Relaxed surfaces of Hf3Ca4O10 (Pbca)

Miller indices refer to the conventional cell with roughly a = 5.6 Å, b = 5.7 Å, c = 28.0 Å. A slab's termination, or an adsorbate's site, needn't be the most stable one. Unless it was free, the lattice is the bulk crystal's, which may come from another functional.

A (001) slab (16 Ca, 12 Hf and 40 O atoms), relaxed in r2SCAN:
68
Lattice="5.5869 0 0 0 5.7494 0 0 0 40.8361" pbc="T T F"
O 3.322 2.591 7.539
O 5.058 5.465 7.539
Ca 2.942 0.352 7.719
Ca 5.438 3.227 7.719
O 1.062 1.76 9.068
O 1.732 4.635 9.068
Hf 0.021 0.021 9.465
Hf 2.772 2.895 9.465
O 3.857 1.095 9.879
O 4.523 3.97 9.879
O 0.576 0.223 11.49
Ca 5.527 2.587 11.502
O 2.217 3.098 11.49
Ca 2.853 5.461 11.502
O 3.909 1.162 13.037
O 4.472 4.037 13.037
Hf 0 0 13.474
Hf 2.794 2.875 13.474
O 1.114 1.716 13.91
O 1.679 4.591 13.91
Ca 2.729 0.287 15.453
O 3.373 2.654 15.461
Ca 0.064 3.161 15.453
O 5.007 5.528 15.461
O 1.1 1.736 17.039
O 1.694 4.611 17.039
Hf 2.799 2.863 17.469
Hf 5.582 5.738 17.469
O 3.901 1.159 17.879
O 4.479 4.034 17.879
Ca 0.042 2.554 19.282
Ca 2.752 5.429 19.282
O 0.537 0.237 19.441
O 2.257 3.112 19.441
O 3.33 0.237 21.395
O 5.05 3.112 21.395
Ca 2.835 2.554 21.554
Ca 5.545 5.429 21.554
O 1.108 1.159 22.957
O 1.686 4.034 22.957
Hf 0.005 2.863 23.367
Hf 2.788 5.738 23.367
O 3.893 1.736 23.797
O 4.487 4.611 23.797
Ca 5.523 0.287 25.383
O 0.58 2.654 25.375
Ca 2.858 3.161 25.383
O 2.214 5.528 25.375
O 3.908 1.716 26.926
O 4.472 4.591 26.926
Hf 2.793 0 27.362
Hf 0 2.875 27.362
O 1.115 1.162 27.799
O 1.678 4.037 27.799
O 3.369 0.223 29.346
Ca 2.734 2.587 29.334
O 5.011 3.098 29.346
Ca 0.059 5.461 29.334
O 1.064 1.095 30.958
O 1.73 3.97 30.958
Hf 2.815 0.021 31.371
Hf 5.566 2.895 31.371
O 3.855 1.76 31.768
O 4.525 4.635 31.768
Ca 0.148 0.352 33.118
Ca 2.645 3.227 33.118
O 0.528 2.591 33.297
O 2.265 5.465 33.297
